Relaxed structures: Pnma Ni2Si(100) on I-42d CuAlTe2(110)

4 cells of Ni2Si(100) on 2 of CuAlTe2(110), with [010] along [1-11]; the film is strained by +3.3% and −4.8% in the plane and +1.2% along its normal. The learned potential PET-MAD placed the film on the substrate, for up to three pairs of terminations. DFT then relaxed up to 6 Å on each side of the interface, with the rest of the substrate held and the rest of the film rigid, and the same atoms of each slab alone.

The interface (18 Al, 18 Cu, 80 Ni, 40 Si and 36 Te atoms), relaxed in r2SCAN+rVV10:
192
Lattice="7.3394 0 0 2.5272 13.8676 0 0 0 43.2" pbc="T T F"
Te 7.248 2.566 6.519
Te 4.842 9.5 6.519
Te 2.344 6.087 6.861
Te 7.277 13.021 6.861
Cu 6.935 0.307 7.56
Cu 4.529 7.241 7.56
Al 1.873 3.648 7.652
Al 6.806 10.581 7.652
Cu 6.497 3.397 8.813
Cu 4.091 10.33 8.813
Al 3.651 0.074 9.025
Te 6.152 5.999 9.034
Al 8.584 7.007 9.025
Te 3.746 12.933 9.034
Te 3.84 2.682 9.05
Te 8.774 9.615 9.05
Te 7.397 2.599 11.112
Cu 2.492 3.472 11.095
Te 4.991 9.533 11.112
Cu 7.425 10.406 11.095
Te 2.444 6.05 11.184
Al 4.923 6.899 11.155
Te 7.377 12.984 11.184
Al 9.856 13.833 11.155
Te 3.663 2.569 13.234
Te 8.596 9.503 13.234
Cu 3.67 0 13.272
Al 6.136 3.467 13.272
Te 6.173 6.098 13.31
Cu 1.264 6.934 13.272
Al 3.73 10.401 13.272
Te 3.767 13.032 13.31
Cu 0 0 15.399
Te 7.333 2.569 15.437
Al 2.467 3.467 15.399
Te 2.504 6.098 15.361
Cu 4.933 6.934 15.399
Te 4.926 9.503 15.437
Al 7.4 10.401 15.399
Te 7.437 13.032 15.361
Al 3.67 0 17.527
Cu 6.136 3.467 17.527
Te 6.13 6.036 17.489
Al 1.264 6.934 17.527
Cu 3.73 10.401 17.527
Te 3.724 12.97 17.489
Te 3.707 2.631 17.564
Te 8.64 9.565 17.564
Te 7.354 2.615 19.593
Cu 2.417 3.455 19.615
Te 4.981 9.573 19.58
Cu 7.362 10.448 19.573
Te 2.471 6.003 19.68
Al 4.949 6.935 19.696
Te 7.407 12.982 19.67
Al 2.565 13.852 19.702
Te 8.655 9.472 21.515
Cu 3.645 0.045 21.699
Al 5.995 3.418 21.676
Cu 8.564 6.91 21.706
Al 3.711 10.478 21.704
Te 3.536 2.586 21.772
Te 6.132 6.054 21.922
Te 3.754 13.097 21.953
Te 5.223 9.546 23.64
Te 7.557 12.831 23.638
Te 6.977 2.506 23.976
Te 2.288 6.684 24.032
Al 7.945 10.086 23.962
Cu 4.935 6.236 24.22
Cu 2.584 13.575 24.446
Al 3.297 2.566 24.454
Ni 6.164 11.354 25.232
Ni 6.707 4.644 25.316
Ni 2.496 11.214 25.304
Ni 3.103 4.723 25.396
Ni 1.407 1.585 25.618
Ni 5.209 1.571 25.561
Ni 8.474 8.491 25.642
Ni 4.405 8.354 25.688
Ni 7.897 12.937 26.131
Si 6.562 7.273 26.202
Ni 1.135 6.067 26.276
Ni 4.134 12.911 26.299
Si 3.393 0.314 26.351
Si 1.294 3.823 26.44
Si 4.982 3.782 26.362
Si 4.413 10.647 26.454
Si 8.072 10.656 26.521
Ni 4.81 6.023 26.59
Si 7.091 0.308 26.818
Ni 3.213 2.561 26.963
Si 2.871 7.222 27.031
Ni 6.327 9.417 27.023
Ni 6.879 2.571 27.093
Ni 2.674 9.502 27.196
Ni 6.747 5.021 27.744
Ni 2.367 11.976 27.725
Ni 6.11 12.01 27.655
Ni 2.99 4.972 27.817
Ni 5.095 0.855 27.999
Ni 1.619 0.89 28.059
Ni 8.222 7.851 28.118
Ni 4.748 7.867 28.176
Ni 1.346 3.373 28.729
Ni 5.02 3.372 28.656
Ni 4.471 10.335 28.761
Ni 8.116 10.326 28.777
Si 4.235 12.591 28.916
Si 4.849 5.63 28.962
Si 1.137 5.661 28.968
Si 7.873 12.602 28.969
Si 3.255 2.147 29.243
Si 6.909 2.147 29.285
Si 6.367 9.079 29.303
Si 2.69 9.087 29.367
Ni 2.924 6.837 29.588
Ni 6.582 6.83 29.645
Ni 5.977 13.779 29.618
Ni 9.668 13.795 29.564
Ni 3.143 4.327 30.183
Ni 6.781 4.335 30.169
Ni 2.564 11.318 30.173
Ni 6.226 11.304 30.166
Ni 1.456 1.579 30.57
Ni 5.118 1.58 30.556
Ni 4.558 8.512 30.61
Ni 8.222 8.51 30.606
Ni 4.766 6.028 31.255
Ni 8.435 6.028 31.255
Ni 4.194 12.962 31.255
Ni 7.864 12.962 31.255
Si 1.314 3.768 31.457
Si 4.984 3.768 31.457
Si 4.413 10.702 31.457
Si 8.083 10.702 31.457
Si 3.434 0.302 31.851
Si 7.104 0.302 31.851
Si 2.863 7.236 31.851
Si 6.533 7.236 31.851
Ni 3.224 2.565 32.066
Ni 6.894 2.565 32.066
Ni 2.653 9.499 32.066
Ni 6.323 9.499 32.066
Ni 2.985 4.998 32.636
Ni 6.654 4.998 32.636
Ni 2.413 11.931 32.636
Ni 6.083 11.931 32.636
Ni 1.574 0.987 33.06
Ni 5.244 0.987 33.06
Ni 4.673 7.921 33.06
Ni 8.342 7.921 33.06
Ni 1.347 3.388 33.749
Ni 5.017 3.388 33.749
Ni 4.446 10.322 33.749
Ni 8.116 10.322 33.749
Si 1.119 5.662 33.858
Si 4.789 5.662 33.858
Si 4.218 12.596 33.858
Si 7.888 12.596 33.858
Si 3.247 2.214 34.39
Si 6.917 2.214 34.39
Ni 2.894 6.865 34.393
Ni 6.564 6.865 34.393
Si 2.676 9.148 34.39
Si 6.346 9.148 34.39
Ni 5.992 13.798 34.393
Ni 9.662 13.798 34.393
Ni 3.095 4.484 35.136
Ni 6.764 4.484 35.136
Ni 2.524 11.418 35.136
Ni 6.193 11.418 35.136
Ni 1.451 1.39 35.559
Ni 5.121 1.39 35.559
Ni 4.549 8.324 35.559
Ni 8.219 8.324 35.559
Ni 1.099 5.962 36.137
Ni 4.769 5.962 36.137
Ni 4.197 12.896 36.137
Ni 7.867 12.896 36.137
Si 1.329 3.693 36.288
Si 4.998 3.693 36.288
Si 4.427 10.627 36.288
Si 8.097 10.627 36.288
Si 3.433 0.261 36.682
Si 7.102 0.261 36.682
Ni 3.211 2.517 36.748
Ni 6.881 2.517 36.748
Si 2.861 7.195 36.682
Si 6.531 7.195 36.682
Ni 2.64 9.451 36.748
Ni 6.309 9.451 36.748

The strained slab of Pnma Ni2Si(100) alone (80 Ni and 40 Si atoms), relaxed in r2SCAN+rVV10:
120
Lattice="7.3394 0 0 2.5272 13.8676 0 0 0 25.6" pbc="T T F"
Ni 3.106 4.743 7.105
Ni 6.777 4.743 7.106
Ni 2.535 11.677 7.105
Ni 6.205 11.676 7.106
Ni 1.564 1.449 7.385
Ni 5.233 1.449 7.385
Ni 4.662 8.383 7.385
Ni 8.331 8.382 7.385
Si 3.494 0.232 7.925
Si 7.164 0.232 7.921
Si 1.345 3.678 7.886
Si 5.015 3.678 7.886
Si 2.923 7.165 7.919
Si 6.592 7.166 7.928
Si 4.444 10.612 7.886
Si 8.114 10.611 7.886
Ni 1.161 5.958 8.219
Ni 4.83 5.958 8.218
Ni 4.258 12.892 8.218
Ni 7.929 12.892 8.219
Ni 3.264 2.521 8.629
Ni 6.934 2.52 8.629
Ni 2.693 9.453 8.628
Ni 6.362 9.455 8.63
Ni 3.01 4.971 9.476
Ni 6.68 4.972 9.476
Ni 2.439 11.905 9.476
Ni 6.108 11.906 9.476
Ni 1.51 0.876 9.821
Ni 5.179 0.876 9.821
Ni 4.61 7.81 9.821
Ni 8.277 7.81 9.821
Ni 1.344 3.363 10.27
Ni 5.014 3.363 10.27
Ni 4.442 10.296 10.27
Ni 8.112 10.296 10.27
Si 1.136 5.63 10.647
Si 4.805 5.63 10.647
Si 4.234 12.564 10.647
Si 7.904 12.564 10.647
Si 3.249 2.107 10.865
Si 6.919 2.107 10.865
Si 2.678 9.041 10.865
Si 6.348 9.041 10.866
Ni 2.893 6.82 11.325
Ni 6.563 6.819 11.325
Ni 5.992 13.753 11.325
Ni 9.662 13.753 11.325
Ni 3.127 4.278 11.848
Ni 6.797 4.278 11.848
Ni 2.556 11.212 11.848
Ni 6.225 11.212 11.848
Ni 1.451 1.602 12.26
Ni 5.12 1.602 12.26
Ni 4.549 8.536 12.26
Ni 8.219 8.536 12.26
Ni 4.758 6.024 12.942
Ni 8.428 6.024 12.942
Ni 4.187 12.958 12.942
Ni 7.857 12.958 12.942
Si 1.307 3.764 13.144
Si 4.977 3.764 13.144
Si 4.406 10.698 13.144
Si 8.075 10.698 13.144
Si 3.427 0.298 13.537
Si 7.097 0.298 13.537
Si 2.856 7.232 13.537
Si 6.526 7.232 13.537
Ni 3.217 2.561 13.753
Ni 6.887 2.561 13.753
Ni 2.646 9.495 13.753
Ni 6.315 9.495 13.753
Ni 2.977 4.993 14.322
Ni 6.647 4.993 14.322
Ni 2.406 11.927 14.322
Ni 6.076 11.927 14.322
Ni 1.567 0.983 14.747
Ni 5.237 0.983 14.747
Ni 4.665 7.916 14.747
Ni 8.335 7.916 14.747
Ni 1.34 3.384 15.435
Ni 5.01 3.384 15.435
Ni 4.439 10.318 15.435
Ni 8.108 10.318 15.435
Si 1.112 5.658 15.544
Si 4.782 5.658 15.544
Si 4.211 12.591 15.544
Si 7.88 12.591 15.544
Si 3.24 2.21 16.076
Si 6.91 2.21 16.076
Ni 2.887 6.86 16.079
Ni 6.557 6.86 16.079
Si 2.669 9.144 16.076
Si 6.338 9.144 16.076
Ni 5.985 13.794 16.079
Ni 9.655 13.794 16.079
Ni 3.088 4.48 16.823
Ni 6.757 4.48 16.823
Ni 2.516 11.414 16.823
Ni 6.186 11.414 16.823
Ni 1.444 1.386 17.246
Ni 5.113 1.386 17.246
Ni 4.542 8.32 17.246
Ni 8.212 8.32 17.246
Ni 1.092 5.958 17.824
Ni 4.761 5.958 17.824
Ni 4.19 12.891 17.824
Ni 7.86 12.891 17.824
Si 1.321 3.689 17.974
Si 4.991 3.689 17.974
Si 4.42 10.623 17.974
Si 8.089 10.623 17.974
Si 3.426 0.257 18.369
Si 7.095 0.257 18.369
Ni 3.204 2.513 18.435
Ni 6.874 2.513 18.435
Si 2.854 7.191 18.369
Si 6.524 7.191 18.369
Ni 2.632 9.447 18.435
Ni 6.302 9.447 18.435

The interface (18 Al, 18 Cu, 80 Ni, 40 Si and 36 Te atoms), relaxed in r2SCAN+rVV10:
192
Lattice="7.3394 0 0 2.5272 13.8676 0 0 0 44.8" pbc="T T F"
Te 7.248 2.566 7.088
Te 4.842 9.5 7.088
Te 2.344 6.087 7.43
Te 7.277 13.021 7.43
Cu 6.935 0.307 8.129
Cu 4.529 7.241 8.129
Al 1.873 3.648 8.221
Al 6.806 10.581 8.221
Cu 6.497 3.397 9.382
Cu 4.091 10.33 9.382
Al 3.651 0.074 9.594
Te 3.84 2.682 9.619
Te 6.152 5.999 9.603
Al 8.584 7.007 9.594
Te 8.774 9.615 9.619
Te 3.746 12.933 9.603
Te 7.397 2.599 11.681
Cu 2.492 3.472 11.664
Al 4.923 6.899 11.724
Te 4.991 9.533 11.681
Cu 7.425 10.406 11.664
Al 9.856 13.833 11.724
Te 2.444 6.05 11.753
Te 7.377 12.984 11.753
Cu 3.67 0 13.841
Te 3.663 2.569 13.803
Al 6.136 3.467 13.841
Cu 1.264 6.934 13.841
Te 8.596 9.503 13.803
Al 3.73 10.401 13.841
Te 6.173 6.098 13.879
Te 3.767 13.032 13.879
Te 2.504 6.098 15.93
Te 7.437 13.032 15.93
Cu 0 0 15.968
Te 7.333 2.569 16.006
Al 2.467 3.467 15.968
Cu 4.933 6.934 15.968
Te 4.926 9.503 16.006
Al 7.4 10.401 15.968
Al 3.67 0 18.096
Te 3.707 2.631 18.133
Cu 6.136 3.467 18.096
Te 6.13 6.036 18.058
Al 1.264 6.934 18.096
Te 8.64 9.565 18.133
Cu 3.73 10.401 18.096
Te 3.724 12.97 18.058
Te 5.058 9.559 20.137
Te 7.322 2.61 20.167
Cu 2.411 3.446 20.198
Te 2.49 6.01 20.209
Al 4.966 6.929 20.242
Cu 7.457 10.436 20.223
Te 7.39 12.988 20.275
Al 2.541 13.853 20.255
Cu 3.585 0.103 22.24
Cu 8.552 7.008 22.165
Te 8.768 9.55 22.229
Al 5.939 3.41 22.254
Al 3.889 10.395 22.32
Te 3.45 2.635 22.39
Te 6.223 6.022 22.38
Te 3.743 13.012 22.478
Te 2.596 6.319 24.172
Te 5.417 9.402 24.243
Te 7.097 2.325 24.308
Te 7.032 12.91 24.471
Al 2.19 3.519 24.594
Cu 5.084 6.866 24.56
Al 7.977 10.326 24.625
Cu 3.198 13.584 25.031
Ni 8.779 12.134 26.126
Ni 5.159 12.236 26.052
Ni 5.824 5.178 26.167
Ni 2.062 5.171 26.284
Ni 5.96 2.705 26.538
Si 1.9 7.437 26.749
Ni 5.292 9.698 26.719
Ni 8.921 9.662 26.695
Si 2.443 0.527 26.78
Ni 2.295 2.733 26.828
Si 5.657 7.385 26.805
Si 6.205 0.484 26.853
Si 3.379 10.93 26.858
Si 4.074 3.988 26.967
Si 7.693 3.95 27.147
Si 7.083 10.89 27.297
Ni 3.857 6.225 27.512
Ni 7.506 6.207 27.54
Ni 3.251 13.123 27.479
Ni 6.895 13.173 27.461
Ni 4.228 1.727 28.032
Ni 3.501 8.682 28.031
Ni 0.469 1.723 28.098
Ni 7.199 8.622 28.063
Ni 5.825 4.455 28.546
Ni 8.966 11.429 28.549
Ni 5.127 11.458 28.5
Ni 2.21 4.514 28.593
Ni 2.51 0.072 29.079
Ni 6.182 0.055 29.115
Ni 1.947 7.003 29.107
Ni 5.617 6.994 29.136
Si 2.324 2.307 29.327
Si 1.7 9.253 29.336
Si 5.342 9.262 29.29
Si 5.974 2.302 29.373
Si 3.853 5.761 29.717
Si 7.522 5.76 29.727
Si 3.274 12.694 29.708
Si 6.926 12.685 29.651
Ni 7.127 10.452 29.943
Ni 4.07 3.501 30.005
Ni 7.751 3.513 29.986
Ni 3.47 10.443 30.011
Ni 0.619 1.033 30.546
Ni 4.277 1.018 30.535
Ni 3.713 7.977 30.54
Ni 7.386 7.983 30.548
Ni 2.036 5.183 31.004
Ni 5.707 5.172 30.991
Ni 5.141 12.12 30.974
Ni 8.777 12.119 30.983
Ni 2.25 2.705 31.633
Ni 5.92 2.705 31.633
Ni 5.348 9.639 31.633
Ni 9.018 9.639 31.633
Si 2.468 0.445 31.835
Si 6.138 0.445 31.835
Si 1.897 7.379 31.835
Si 5.567 7.379 31.835
Si 4.017 3.913 32.228
Si 7.687 3.913 32.228
Si 3.446 10.846 32.228
Si 7.116 10.846 32.228
Ni 3.799 6.172 32.428
Ni 7.469 6.172 32.428
Ni 3.228 13.106 32.428
Ni 6.898 13.106 32.428
Ni 0.48 1.678 33.016
Ni 4.149 1.678 33.016
Ni 3.578 8.612 33.016
Ni 7.248 8.612 33.016
Ni 2.16 4.583 33.468
Ni 5.83 4.583 33.468
Ni 5.259 11.516 33.468
Ni 8.928 11.516 33.468
Ni 2.486 0.076 34.076
Ni 6.156 0.076 34.076
Ni 1.915 7.01 34.076
Ni 5.584 7.01 34.076
Si 2.288 2.336 34.236
Si 5.958 2.336 34.236
Si 1.717 9.27 34.236
Si 5.387 9.27 34.236
Ni 4.064 3.563 34.837
Ni 7.734 3.563 34.837
Si 3.811 5.838 34.753
Si 7.481 5.838 34.753
Ni 3.493 10.497 34.837
Ni 7.163 10.497 34.837
Si 3.24 12.772 34.753
Si 6.909 12.772 34.753
Ni 0.573 1.124 35.464
Ni 4.243 1.124 35.464
Ni 3.672 8.058 35.464
Ni 7.341 8.058 35.464
Ni 1.991 5.178 35.966
Ni 5.66 5.178 35.966
Ni 5.089 12.112 35.966
Ni 8.759 12.112 35.966
Ni 2.283 2.765 36.465
Ni 5.953 2.765 36.465
Ni 5.381 9.698 36.465
Ni 9.051 9.698 36.465
Si 2.44 0.567 37.088
Si 6.109 0.567 37.088
Si 1.868 7.501 37.088
Si 5.538 7.501 37.088
Si 4.045 3.977 37.152
Si 7.715 3.977 37.152
Ni 3.758 6.223 37.19
Ni 7.427 6.223 37.19
Si 3.474 10.911 37.152
Si 7.143 10.911 37.152
Ni 3.187 13.157 37.19
Ni 6.856 13.157 37.19
Ni 0.525 1.786 37.789
Ni 4.194 1.786 37.789
Ni 3.623 8.719 37.789
Ni 7.293 8.719 37.789

The strained slab of Pnma Ni2Si(100) alone (80 Ni and 40 Si atoms), relaxed in r2SCAN+rVV10:
120
Lattice="7.3394 0 0 2.5272 13.8676 0 0 0 25.6" pbc="T T F"
Ni 2.114 5.217 6.971
Ni 5.784 5.217 6.971
Ni 5.213 12.151 6.971
Ni 8.882 12.151 6.971
Si 2.555 0.453 7.604
Si 6.225 0.453 7.604
Ni 2.24 2.711 7.632
Ni 5.909 2.711 7.632
Si 4.014 4.005 7.584
Si 7.684 4.005 7.584
Si 1.984 7.387 7.604
Si 5.653 7.387 7.604
Ni 5.338 9.645 7.632
Ni 9.008 9.645 7.632
Si 3.443 10.939 7.584
Si 7.113 10.939 7.584
Ni 3.869 6.209 8.285
Ni 7.539 6.209 8.285
Ni 3.298 13.142 8.285
Ni 6.968 13.142 8.285
Ni 0.457 1.687 8.84
Ni 4.127 1.687 8.84
Ni 3.556 8.621 8.84
Ni 7.225 8.621 8.84
Ni 2.133 4.535 9.331
Ni 5.803 4.535 9.331
Ni 5.231 11.468 9.331
Ni 8.901 11.468 9.331
Ni 2.533 0.067 9.924
Ni 6.203 0.067 9.924
Ni 1.962 7 9.924
Ni 5.632 7 9.924
Si 2.283 2.342 10.066
Si 5.952 2.342 10.066
Si 1.711 9.276 10.066
Si 5.381 9.276 10.066
Si 3.858 5.74 10.481
Si 7.528 5.74 10.481
Si 3.287 12.674 10.481
Si 6.956 12.674 10.481
Ni 4.059 3.502 10.763
Ni 7.729 3.502 10.763
Ni 3.488 10.435 10.763
Ni 7.157 10.435 10.763
Ni 0.643 1.038 11.33
Ni 4.313 1.038 11.33
Ni 3.741 7.971 11.33
Ni 7.411 7.971 11.33
Ni 2.048 5.163 11.783
Ni 5.718 5.163 11.783
Ni 5.146 12.097 11.783
Ni 8.816 12.097 11.783
Ni 2.274 2.685 12.406
Ni 5.943 2.685 12.406
Ni 5.372 9.619 12.406
Ni 9.042 9.619 12.406
Si 2.492 0.425 12.608
Si 6.162 0.425 12.608
Si 1.921 7.359 12.608
Si 5.591 7.359 12.608
Si 4.041 3.893 13.001
Si 7.711 3.893 13.001
Si 3.47 10.827 13.001
Si 7.139 10.827 13.001
Ni 3.823 6.152 13.201
Ni 7.492 6.152 13.201
Ni 3.252 13.086 13.201
Ni 6.921 13.086 13.201
Ni 0.503 1.658 13.789
Ni 4.173 1.658 13.789
Ni 3.602 8.592 13.789
Ni 7.271 8.592 13.789
Ni 2.184 4.563 14.24
Ni 5.854 4.563 14.24
Ni 5.282 11.497 14.24
Ni 8.952 11.497 14.24
Ni 2.51 0.056 14.849
Ni 6.18 0.056 14.849
Ni 1.939 6.99 14.849
Ni 5.608 6.99 14.849
Si 2.312 2.316 15.009
Si 5.982 2.316 15.009
Si 1.741 9.25 15.009
Si 5.41 9.25 15.009
Si 3.835 5.818 15.526
Si 7.504 5.818 15.526
Si 3.263 12.752 15.526
Si 6.933 12.752 15.526
Ni 4.088 3.544 15.61
Ni 7.758 3.544 15.61
Ni 3.517 10.477 15.61
Ni 7.187 10.477 15.61
Ni 0.597 1.104 16.237
Ni 4.267 1.104 16.237
Ni 3.695 8.038 16.237
Ni 7.365 8.038 16.237
Ni 2.014 5.158 16.739
Ni 5.684 5.158 16.739
Ni 5.113 12.092 16.739
Ni 8.782 12.092 16.739
Ni 2.307 2.745 17.237
Ni 5.976 2.745 17.237
Ni 5.405 9.679 17.237
Ni 9.075 9.679 17.237
Si 2.463 0.547 17.861
Si 6.133 0.547 17.861
Si 4.069 3.957 17.924
Si 7.738 3.957 17.924
Si 1.892 7.481 17.861
Si 5.562 7.481 17.861
Si 3.497 10.891 17.924
Si 7.167 10.891 17.924
Ni 3.781 6.204 17.963
Ni 7.451 6.204 17.963
Ni 3.21 13.137 17.963
Ni 6.88 13.137 17.963
Ni 0.548 1.766 18.562
Ni 4.218 1.766 18.562
Ni 3.647 8.7 18.562
Ni 7.316 8.7 18.562

The interface (18 Al, 18 Cu, 80 Ni, 40 Si and 36 Te atoms), relaxed in r2SCAN+rVV10:
192
Lattice="7.3394 0 0 2.5272 13.8676 0 0 0 44.8" pbc="T T F"
Te 7.248 2.566 7.092
Te 4.842 9.5 7.092
Te 2.344 6.087 7.434
Te 7.277 13.021 7.434
Cu 6.935 0.307 8.133
Cu 4.529 7.241 8.133
Al 1.873 3.648 8.225
Al 6.806 10.581 8.225
Cu 6.497 3.397 9.386
Cu 4.091 10.33 9.386
Al 3.651 0.074 9.598
Te 3.84 2.682 9.623
Te 6.152 5.999 9.606
Al 8.584 7.007 9.598
Te 8.774 9.615 9.623
Te 3.746 12.933 9.606
Te 7.397 2.599 11.685
Cu 2.492 3.472 11.668
Al 4.923 6.899 11.728
Te 4.991 9.533 11.685
Cu 7.425 10.406 11.668
Al 9.856 13.833 11.728
Te 2.444 6.05 11.757
Te 7.377 12.984 11.757
Cu 3.67 0 13.845
Te 3.663 2.569 13.807
Al 6.136 3.467 13.845
Cu 1.264 6.934 13.845
Te 8.596 9.503 13.807
Al 3.73 10.401 13.845
Te 6.173 6.098 13.883
Te 3.767 13.032 13.883
Te 2.504 6.098 15.934
Te 7.437 13.032 15.934
Cu 0 0 15.972
Te 7.333 2.569 16.01
Al 2.467 3.467 15.972
Cu 4.933 6.934 15.972
Te 4.926 9.503 16.01
Al 7.4 10.401 15.972
Al 3.67 0 18.1
Te 3.707 2.631 18.137
Cu 6.136 3.467 18.1
Te 6.13 6.036 18.062
Al 1.264 6.934 18.1
Te 8.64 9.565 18.137
Cu 3.73 10.401 18.1
Te 3.724 12.97 18.062
Te 7.41 2.586 20.092
Cu 2.451 3.487 20.182
Al 4.896 6.96 20.212
Te 4.987 9.571 20.164
Cu 7.408 10.416 20.228
Te 2.422 6.042 20.269
Te 7.44 12.972 20.259
Al 2.615 13.811 20.296
Al 6.055 3.499 22.117
Te 3.657 2.563 22.214
Cu 8.417 7.078 22.17
Cu 3.672 0.008 22.305
Al 3.701 10.409 22.296
Te 6.061 6.096 22.424
Te 8.544 9.596 22.378
Te 3.801 13.003 22.502
Te 7.489 2.479 24.013
Te 2.171 6.143 24.34
Al 2.573 3.453 24.448
Te 4.741 9.185 24.433
Te 7.668 13.142 24.388
Cu 4.91 6.325 24.761
Al 8.288 10.557 24.907
Cu 7.266 0.446 25.632
Ni 2.886 9.828 26.199
Si 6.649 5.283 26.318
Ni 6.44 9.859 26.289
Ni 7.047 3.015 26.416
Si 6.219 12.111 26.408
Ni 3.451 2.904 26.499
Si 3.347 5.106 26.488
Si 2.692 12.046 26.464
Si 8.375 8.587 26.617
Si 1.669 1.728 26.765
Ni 1.288 6.32 26.808
Si 5.308 1.766 26.964
Ni 4.383 13.344 27.012
Ni 8.043 13.343 27.042
Si 4.718 8.684 27.132
Ni 4.94 6.456 27.169
Ni 8.269 10.827 27.606
Ni 1.524 3.991 27.746
Ni 5.183 4.009 27.747
Ni 4.557 10.943 27.72
Ni 3.494 1.051 28.144
Ni 7.222 1.087 28.13
Ni 6.707 8.014 28.076
Ni 2.817 8.072 28.072
Ni 6.861 5.539 28.654
Ni 3.179 5.567 28.744
Ni 2.562 12.469 28.729
Ni 6.267 12.468 28.698
Si 3.364 3.292 28.946
Si 7.049 3.287 28.912
Si 2.768 10.234 28.942
Si 6.47 10.208 28.886
Si 1.264 6.756 29.17
Si 4.351 13.683 29.286
Si 8.018 13.71 29.288
Si 4.957 6.76 29.388
Ni 1.608 2.079 29.572
Ni 5.263 2.087 29.564
Ni 4.681 9.03 29.553
Ni 8.365 9.019 29.577
Ni 1.375 4.582 30.175
Ni 5.078 4.552 30.183
Ni 4.488 11.494 30.169
Ni 8.14 11.481 30.152
Ni 3.636 0.408 30.607
Ni 7.306 0.41 30.597
Ni 6.782 7.332 30.586
Ni 3.035 7.367 30.577
Ni 3.411 2.903 31.213
Ni 7.084 2.894 31.193
Ni 2.842 9.835 31.22
Ni 6.506 9.825 31.188
Si 6.872 5.141 31.441
Si 3.191 5.159 31.412
Si 2.618 12.08 31.42
Si 6.294 12.073 31.428
Si 1.646 1.685 31.826
Si 5.315 1.685 31.826
Si 4.744 8.619 31.826
Si 8.414 8.619 31.826
Ni 1.293 6.359 32.026
Ni 4.962 6.359 32.026
Ni 4.391 13.293 32.026
Ni 8.061 13.293 32.026
Ni 1.506 3.925 32.656
Ni 5.176 3.925 32.656
Ni 4.604 10.858 32.656
Ni 8.274 10.858 32.656
Ni 3.506 1.09 33.068
Ni 7.176 1.09 33.068
Ni 2.935 8.024 33.068
Ni 6.605 8.024 33.068
Ni 3.152 5.55 33.659
Ni 6.822 5.55 33.659
Ni 2.58 12.484 33.659
Ni 6.25 12.484 33.659
Si 3.372 3.304 33.952
Si 7.041 3.304 33.952
Si 2.8 10.238 33.952
Si 6.47 10.238 33.952
Si 1.242 6.739 34.309
Si 4.912 6.739 34.309
Si 4.341 13.673 34.309
Si 8.01 13.673 34.309
Ni 1.603 2.082 34.558
Ni 5.273 2.082 34.558
Ni 4.702 9.015 34.558
Ni 8.371 9.015 34.558
Ni 1.404 4.541 35.113
Ni 5.074 4.541 35.113
Ni 4.503 11.475 35.113
Ni 8.173 11.475 35.113
Ni 3.608 0.514 35.454
Ni 7.278 0.514 35.454
Ni 3.037 7.448 35.454
Ni 6.707 7.448 35.454
Ni 3.346 2.946 36.212
Ni 7.015 2.946 36.212
Ni 2.774 9.88 36.212
Ni 6.444 9.88 36.212
Ni 1.226 6.423 36.733
Ni 4.896 6.423 36.733
Ni 4.324 13.356 36.733
Ni 7.994 13.356 36.733
Si 1.602 1.77 36.926
Si 5.272 1.77 36.926
Si 3.121 5.19 36.861
Si 6.791 5.19 36.861
Si 4.701 8.704 36.926
Si 8.37 8.704 36.926
Si 2.55 12.124 36.861
Si 6.219 12.124 36.861
Ni 1.382 3.984 37.51
Ni 5.052 3.984 37.51
Ni 4.481 10.918 37.51
Ni 8.15 10.918 37.51
Ni 3.51 0.781 37.789
Ni 7.179 0.781 37.789
Ni 2.939 7.715 37.789
Ni 6.608 7.715 37.789
